Relaxed point defects in SiMoTc2 (Fm-3m)

Each is one defect in a periodic cell, named by the atoms that it adds and removes. Nearby atoms may have rearranged, and its site needn't be the most stable one. Unless it was free, the lattice is the bulk crystal's, which may come from another functional.

Fe in place of one Tc atom (FeMo16Si16Tc31, net moment 0.4 μB), relaxed in r2SCAN:
64
Lattice="-6.0598 6.0598 -6.0598 6.0598 6.0598 -6.0598 6.0598 -6.0598 -6.0598" pbc="T T T"
Tc 4.547 4.547 -16.665
Mo 3.035 3.035 -15.151
Tc 1.515 1.515 -13.609
Tc 4.543 1.516 -13.632
Tc 1.516 4.543 -13.632
Tc 4.551 4.551 -13.64
Si 0.024 0.024 -12.096
Mo 3.014 0.016 -12.104
Si 6.06 0.002 -12.118
Mo 0.016 3.014 -12.104
Si 3.006 3.006 -12.096
Mo 6.061 3.035 -12.124
Si 9.089 3.028 -12.118
Si 0.002 6.06 -12.118
Mo 3.035 6.061 -12.124
Si 3.028 9.089 -12.118
Tc 1.515 -1.49 -10.605
Tc 4.543 -1.513 -10.604
Tc -1.49 1.515 -10.605
Fe 1.515 1.515 -10.605
Tc 4.52 1.515 -10.605
Tc 7.575 1.515 -10.605
Tc -1.513 4.543 -10.604
Tc 1.515 4.52 -10.605
Tc 4.543 4.543 -10.605
Tc 1.515 7.575 -10.605
Mo 3.035 -3.031 -9.085
Mo 0.016 0.016 -9.106
Si 3.006 0.024 -9.113
Mo 6.061 -0.005 -9.085
Si 9.089 0.002 -9.092
Mo -3.031 3.035 -9.085
Si 0.024 3.006 -9.113
Mo 3.014 3.014 -9.106
Si 6.06 3.028 -9.092
Mo -0.005 6.061 -9.085
Si 3.028 6.06 -9.092
Mo 6.055 6.055 -9.091
Si 0.002 9.089 -9.092
Tc 4.547 -4.545 -7.573
Tc 1.516 -1.513 -7.577
Tc 4.551 -1.521 -7.569
Tc -1.513 1.516 -7.577
Tc 1.515 1.515 -7.6
Tc 4.543 1.514 -7.577
Tc 7.575 1.515 -7.575
Tc -4.545 4.547 -7.573
Tc 1.514 4.543 -7.577
Tc 4.539 4.539 -7.581
Tc -1.521 4.551 -7.569
Tc 1.515 7.575 -7.575
Si 0.002 0.002 -6.059
Mo 3.035 -0.005 -6.058
Mo -0.005 3.035 -6.058
Si 3.028 3.028 -6.059
Mo 6.055 3.028 -6.065
Mo 3.028 6.055 -6.065
Tc 1.515 -1.515 -4.545
Tc -1.515 1.515 -4.545
Tc 1.515 1.515 -4.545
Tc 4.545 1.515 -4.545
Tc 1.515 4.545 -4.545
Si 3.028 0.002 -3.03
Si 0.002 3.028 -3.03
